Relaxed point defects in MoN2 (P-6m2)

Each is one defect in a periodic cell, named by the atoms that it adds and removes. Nearby atoms may have rearranged, and its site needn't be the most stable one. Unless it was free, the lattice is the bulk crystal's, which may come from another functional.

Po in place of one N atom (Mo24N47Po, charge +1), loosely relaxed in r2SCAN:
72
Lattice="5.8117 0 -7.7523 -2.9059 5.0331 -7.7523 2.9059 5.0331 7.7523" pbc="T T T"
Mo 0.021 5.033 -11.652
Mo 2.902 4.954 -11.507
N 1.432 4.157 -10.359
N 4.374 4.175 -10.393
N 2.903 6.71 -10.254
N 1.426 4.19 -8.975
N 4.344 4.271 -9.02
N 2.904 6.71 -8.907
Mo 4.173 2.614 -7.914
Mo -0.007 5.035 -7.763
Mo 2.885 5.053 -7.731
Mo 4.354 7.518 -7.731
Mo 1.485 7.56 -7.73
N 2.852 1.7 -6.533
N -1.448 4.137 -6.533
N 1.426 4.199 -6.519
N 4.312 4.221 -6.527
N 0.045 6.74 -6.524
N 2.905 6.709 -6.492
N 5.82 6.686 -6.52
N 4.361 9.178 -6.528
Po 5.816 1.681 -6.409
N 2.903 1.696 -5.127
N -1.47 4.183 -5.128
N 1.436 4.205 -5.13
N 4.341 4.188 -5.125
N 0.003 6.727 -5.121
N 2.904 6.709 -5.118
N 5.807 6.691 -5.131
N 4.373 9.219 -5.124
N 5.813 1.673 -4.556
Mo 1.441 2.521 -3.903
Mo -0.006 5.047 -3.899
Mo 2.903 5.047 -3.889
Mo 5.809 5.016 -3.9
Mo 1.473 7.546 -3.888
Mo 4.349 7.541 -3.891
Mo 4.298 2.564 -3.756
Mo -1.38 7.582 -3.757
N -0.002 1.677 -2.686
N 1.444 4.227 -2.68
N 5.782 6.688 -2.683
N 1.489 9.218 -2.681
N 2.884 1.675 -2.642
N 4.335 4.233 -2.609
N 7.273 4.214 -2.642
N 0.041 6.712 -2.607
N 2.907 6.71 -2.648
N -0.003 1.675 -1.305
N 2.979 1.653 -1.268
N 7.204 4.136 -1.268
N 1.463 4.278 -1.301
N 2.905 6.709 -1.263
N 5.722 6.682 -1.302
N 1.522 9.169 -1.302
N 4.363 4.219 -1.223
N 0.014 6.689 -1.222
Mo 1.628 2.628 -0.154
Mo 0.01 9.85 -0.165
Mo 0.009 5.026 -0.011
Mo 5.817 5.04 -0.013
Mo 2.922 5.07 -0.009
Mo 1.482 7.518 -0.01
Mo 4.322 7.545 -0.011
N 1.5 4.229 1.222
N 4.377 4.216 1.233
N 2.905 6.712 1.238
N 1.472 4.187 2.626
N 4.377 4.202 2.622
N 2.905 6.711 2.616
Mo 2.922 5.044 3.852
Mo 1.458 7.534 3.85

Po in place of one N atom (Mo24N47Po, charge -1), loosely relaxed in r2SCAN:
72
Lattice="5.8117 0 -7.7523 -2.9059 5.0331 -7.7523 2.9059 5.0331 7.7523" pbc="T T T"
Mo 2.896 4.957 -11.527
N 1.435 4.158 -10.365
N 4.371 4.179 -10.404
N 2.908 6.708 -10.283
N 1.43 4.184 -8.981
N 4.344 4.267 -9.034
N 2.912 6.703 -8.933
Mo 4.129 2.616 -7.901
Mo -0.011 5.038 -7.772
Mo 2.901 5.052 -7.744
Mo 1.499 7.54 -7.746
Mo 4.342 7.533 -7.746
N 2.842 1.693 -6.524
Po 5.859 1.688 -6.496
N -1.436 4.144 -6.521
N 1.429 4.194 -6.53
N 4.319 4.225 -6.524
N 0.078 6.73 -6.516
N 2.913 6.707 -6.503
N 5.811 6.69 -6.533
N 4.345 9.181 -6.515
N 2.892 1.684 -5.126
N -1.462 4.181 -5.13
N 1.435 4.204 -5.141
N 4.34 4.193 -5.133
N 0.018 6.717 -5.128
N 2.906 6.71 -5.13
N 5.802 6.692 -5.147
N 4.357 9.218 -5.128
N 5.805 1.666 -4.621
Mo 1.435 2.518 -3.904
Mo -0.006 5.048 -3.904
Mo 2.901 5.045 -3.899
Mo 5.799 5.017 -3.911
Mo 1.471 7.539 -3.895
Mo 4.345 7.538 -3.898
Mo 2.92 10.055 -3.906
Mo 4.302 2.557 -3.782
Mo -1.386 7.58 -3.783
N -0.006 1.673 -2.677
N 2.893 1.661 -2.662
N 1.438 4.237 -2.691
N 7.252 4.215 -2.662
N 2.904 6.711 -2.655
N 5.774 6.683 -2.692
N 1.488 9.216 -2.686
N 4.328 4.226 -2.62
N 0.032 6.712 -2.613
N 3.005 1.641 -1.293
N -0.001 1.671 -1.297
N 7.185 4.143 -1.296
N 1.466 4.307 -1.324
N 2.905 6.717 -1.27
N 5.715 6.675 -1.317
N 1.525 9.176 -1.314
N 4.353 4.214 -1.238
N 0.007 6.695 -1.232
Mo 1.729 2.69 -0.157
Mo -0.013 9.788 -0.156
Mo 0.01 5.014 -0.021
Mo 5.814 5.042 -0.022
Mo 2.909 5.083 -0.019
Mo 1.493 7.529 -0.017
Mo 4.326 7.534 -0.015
N 4.372 4.21 1.227
N 1.503 4.261 1.236
N 2.904 6.719 1.235
N 1.459 4.209 2.619
N 4.372 4.197 2.609
N 2.903 6.712 2.614
Mo 2.917 5.042 3.849
Mo 1.454 7.529 3.848

Po in place of one N atom (Mo24N47Po, atomic moments summing to 0.9 μB), loosely relaxed in r2SCAN:
72
Lattice="5.8117 0 -7.7523 -2.9059 5.0331 -7.7523 2.9059 5.0331 7.7523" pbc="T T T"
Mo 2.9 4.955 -11.512
N 1.434 4.158 -10.357
N 4.373 4.178 -10.393
N 2.906 6.709 -10.263
N 1.427 4.187 -8.973
N 4.343 4.27 -9.022
N 2.908 6.708 -8.915
Mo 4.148 2.616 -7.899
Mo -0.01 5.037 -7.763
Mo 2.892 5.055 -7.732
Mo 4.348 7.526 -7.733
Mo 1.492 7.551 -7.733
N 2.844 1.696 -6.523
N -1.442 4.14 -6.522
N 1.426 4.196 -6.52
N 4.315 4.225 -6.519
N 0.06 6.737 -6.515
N 2.908 6.709 -6.493
N 5.816 6.688 -6.521
N 4.352 9.18 -6.516
Po 5.83 1.686 -6.448
N 2.896 1.689 -5.121
N -1.465 4.182 -5.124
N 1.436 4.204 -5.131
N 4.341 4.192 -5.123
N 0.01 6.723 -5.119
N 2.905 6.71 -5.12
N 5.805 6.691 -5.134
N 4.365 9.219 -5.121
N 5.81 1.668 -4.585
Mo 1.438 2.519 -3.898
Mo -0.005 5.048 -3.897
Mo 2.903 5.047 -3.889
Mo 5.804 5.016 -3.901
Mo 1.472 7.543 -3.887
Mo 4.348 7.539 -3.89
Mo 2.923 10.06 -3.898
Mo 4.301 2.561 -3.765
Mo -1.384 7.58 -3.765
N -0.004 1.675 -2.676
N 1.442 4.232 -2.681
N 5.779 6.685 -2.683
N 1.49 9.218 -2.679
N 2.889 1.669 -2.649
N 4.332 4.23 -2.61
N 7.264 4.214 -2.647
N 0.037 6.712 -2.605
N 2.905 6.71 -2.647
N 2.992 1.648 -1.277
N -0.001 1.673 -1.295
N 7.196 4.14 -1.276
N 1.465 4.291 -1.308
N 2.905 6.713 -1.262
N 5.719 6.678 -1.306
N 1.523 9.173 -1.304
N 4.36 4.216 -1.225
N 0.011 6.692 -1.222
Mo 1.678 2.657 -0.152
Mo 0.001 9.821 -0.152
Mo 0.009 5.018 -0.011
Mo 5.817 5.042 -0.013
Mo 2.916 5.075 -0.009
Mo 1.487 7.524 -0.009
Mo 4.323 7.538 -0.008
N 1.502 4.243 1.234
N 4.375 4.213 1.234
N 2.904 6.714 1.241
N 1.466 4.198 2.628
N 4.375 4.2 2.621
N 2.904 6.712 2.62
Mo 2.92 5.043 3.855
Mo 1.457 7.532 3.854
